Relaxed structures from a DFT study of these cases:
- Hf in place of one Al atom in the top plane of the Al-terminated RuAl(100) surface
- Hf in place of one Al atom 2.8 Å below the Al-terminated RuAl(100) surface
- Hf in place of one Al atom 5.8 Å below the Al-terminated RuAl(100) surface

They can include metastable forms, forms that only their symmetry keeps from distorting, and reference structures, such as a clean host or a free molecule. Many lattices were held, and may come from another functional. Learned potentials proposed many of the starting structures, and made any amorphous part.

A slab (39 Al, 1 Hf and 32 Ru atoms), relaxed in rev-vdW-DF2 with the first 24 atoms held:
72
Lattice="8.4615 0 0 0 8.4615 0 0 0 25.5" pbc="T T F"
Al 0 0 5.5
Al 4.231 0 5.5
Al 2.115 2.115 5.5
Al 6.346 2.115 5.5
Al 0 4.231 5.5
Al 4.231 4.231 5.5
Al 2.115 6.346 5.5
Al 6.346 6.346 5.5
Ru 2.115 0 6.996
Ru 6.346 0 6.996
Ru 0 2.115 6.996
Ru 4.231 2.115 6.996
Ru 2.115 4.231 6.996
Ru 6.346 4.231 6.996
Ru 0 6.346 6.996
Ru 4.231 6.346 6.996
Al 0 0 8.492
Al 4.231 0 8.492
Al 2.115 2.115 8.492
Al 6.346 2.115 8.492
Al 0 4.231 8.492
Al 4.231 4.231 8.492
Al 2.115 6.346 8.492
Al 6.346 6.346 8.492
Ru 2.115 0 9.988
Ru 6.347 0 9.988
Ru 0 2.116 9.986
Ru 4.231 2.116 9.988
Ru 2.116 4.231 9.986
Ru 6.346 4.231 9.986
Ru 0 6.346 9.986
Ru 4.231 6.346 9.988
Al 0 0.001 11.478
Al 4.231 0.001 11.471
Al 2.115 2.116 11.478
Al 6.346 2.116 11.478
Al 0 4.231 11.478
Al 4.231 4.231 11.478
Al 2.115 6.346 11.478
Al 6.346 6.346 11.478
Ru 2.126 0 12.979
Ru 6.335 0.001 12.979
Ru 0 2.113 12.967
Ru 4.231 2.106 12.979
Ru 2.119 4.232 12.967
Ru 6.343 4.232 12.968
Ru 0 6.35 12.968
Ru 4.231 6.357 12.979
Al 0 0.001 14.434
Al 0 4.232 14.44
Al 4.23 4.232 14.434
Al 4.23 0.001 14.477
Al 2.117 2.114 14.45
Al 6.344 2.115 14.45
Al 2.117 6.349 14.45
Al 6.344 6.349 14.451
Ru 0 2.109 15.994
Ru 2.123 4.232 15.994
Ru 6.337 4.232 15.994
Ru -0.001 6.356 15.994
Ru 2.115 0.002 16.05
Ru 6.345 0.002 16.05
Ru 4.23 2.117 16.051
Ru 4.23 6.348 16.05
Al 0 0.002 17.286
Al 2.074 2.158 17.298
Al 6.387 2.158 17.298
Al -0.001 4.232 17.255
Al 4.23 4.233 17.286
Al 2.074 6.306 17.298
Al 6.387 6.307 17.298
Hf 4.231 0.002 17.5

A slab (39 Al, 1 Hf and 32 Ru atoms), relaxed in rev-vdW-DF2 with the first 24 atoms held:
72
Lattice="8.4615 0 0 0 8.4615 0 0 0 25.5" pbc="T T F"
Al 0 0 5.5
Al 4.231 0 5.5
Al 2.115 2.115 5.5
Al 6.346 2.115 5.5
Al 0 4.231 5.5
Al 4.231 4.231 5.5
Al 2.115 6.346 5.5
Al 6.346 6.346 5.5
Ru 2.115 0 6.996
Ru 6.346 0 6.996
Ru 0 2.115 6.996
Ru 4.231 2.115 6.996
Ru 2.115 4.231 6.996
Ru 6.346 4.231 6.996
Ru 0 6.346 6.996
Ru 4.231 6.346 6.996
Al 0 0 8.492
Al 4.231 0 8.492
Al 2.115 2.115 8.492
Al 6.346 2.115 8.492
Al 0 4.231 8.492
Al 4.231 4.231 8.492
Al 2.115 6.346 8.492
Al 6.346 6.346 8.492
Ru 2.121 0 9.988
Ru 6.341 0 9.988
Ru 0 2.119 9.985
Ru 4.231 2.11 9.988
Ru 2.112 4.231 9.985
Ru 6.35 4.231 9.985
Ru 0 6.342 9.985
Ru 4.231 6.351 9.988
Al 0 0 11.443
Al 4.231 4.23 11.443
Al 4.231 0 11.482
Al 2.105 2.126 11.475
Al 6.357 2.126 11.475
Al 0 4.23 11.49
Al 2.104 6.335 11.475
Al 6.357 6.335 11.475
Ru 2.054 -0.001 12.953
Ru 6.407 0 12.953
Ru 0 2.113 12.99
Ru 4.231 2.176 12.953
Ru 2.117 4.23 12.99
Ru 6.344 4.23 12.99
Ru 0 6.348 12.99
Ru 4.231 6.285 12.953
Hf 4.231 -0.001 14.451
Al 2.109 2.121 14.491
Al 6.353 2.121 14.491
Al 0 4.23 14.489
Al 4.231 4.23 14.509
Al 2.109 6.339 14.491
Al 6.353 6.339 14.491
Al 0 8.461 14.509
Ru 0 2.109 16.053
Ru 4.231 2.144 16.112
Ru 2.121 4.23 16.052
Ru 6.341 4.23 16.053
Ru 4.231 6.315 16.112
Ru 0 6.35 16.053
Ru 2.086 8.46 16.112
Ru 6.376 8.46 16.112
Al 2.099 2.131 17.339
Al 6.363 2.131 17.339
Al 0 4.23 17.3
Al 2.099 6.328 17.339
Al 6.363 6.328 17.339
Al 4.231 4.229 17.371
Al 0.001 8.46 17.371
Al 4.231 8.46 17.369

A slab (39 Al, 1 Hf and 32 Ru atoms), relaxed in rev-vdW-DF2 with the first 24 atoms held:
72
Lattice="8.4615 0 0 0 8.4615 0 0 0 25.5" pbc="T T F"
Al 0 0 5.5
Al 4.231 0 5.5
Al 2.115 2.115 5.5
Al 6.346 2.115 5.5
Al 0 4.231 5.5
Al 4.231 4.231 5.5
Al 2.115 6.346 5.5
Al 6.346 6.346 5.5
Ru 2.115 0 6.996
Ru 6.346 0 6.996
Ru 0 2.115 6.996
Ru 4.231 2.115 6.996
Ru 2.115 4.231 6.996
Ru 6.346 4.231 6.996
Ru 0 6.346 6.996
Ru 4.231 6.346 6.996
Al 0 0 8.492
Al 4.231 0 8.492
Al 2.115 2.115 8.492
Al 6.346 2.115 8.492
Al 0 4.231 8.492
Al 4.231 4.231 8.492
Al 2.115 6.346 8.492
Al 6.346 6.346 8.492
Ru 2.165 0 9.97
Ru 6.297 0 9.97
Ru 4.231 2.121 10.009
Ru 0 2.165 9.97
Ru 2.121 4.231 10.009
Ru 6.341 4.231 10.009
Ru 0 6.297 9.97
Ru 4.231 6.341 10.009
Hf 0 0 11.514
Al 4.231 0 11.515
Al 2.123 2.123 11.514
Al 6.339 2.123 11.514
Al 0 4.231 11.516
Al 4.231 4.231 11.516
Al 2.123 6.339 11.514
Al 6.339 6.339 11.514
Ru 4.231 2.117 13.018
Ru 2.118 4.231 13.018
Ru 6.345 4.231 13.018
Ru 4.231 6.344 13.018
Ru 2.166 0 13.064
Ru 6.297 0 13.064
Ru 0 2.166 13.065
Ru 0 6.297 13.064
Al 0.001 0 14.522
Al 4.232 0 14.547
Al 2.127 2.126 14.523
Al 6.336 2.126 14.523
Al 0.001 4.231 14.547
Al 4.231 4.231 14.512
Al 2.127 6.336 14.523
Al 6.336 6.336 14.523
Ru 2.114 0 16.086
Ru 6.35 0 16.085
Ru 0.001 2.113 16.086
Ru 4.232 2.118 16.084
Ru 2.119 4.231 16.085
Ru 6.345 4.231 16.085
Ru 0.001 6.349 16.085
Ru 4.232 6.344 16.086
Al 4.232 0 17.347
Al 2.117 2.116 17.345
Al 6.347 2.116 17.345
Al 0.001 4.231 17.347
Al 4.232 4.231 17.347
Al 2.117 6.346 17.345
Al 6.347 6.346 17.345
Al 0.001 0 17.35
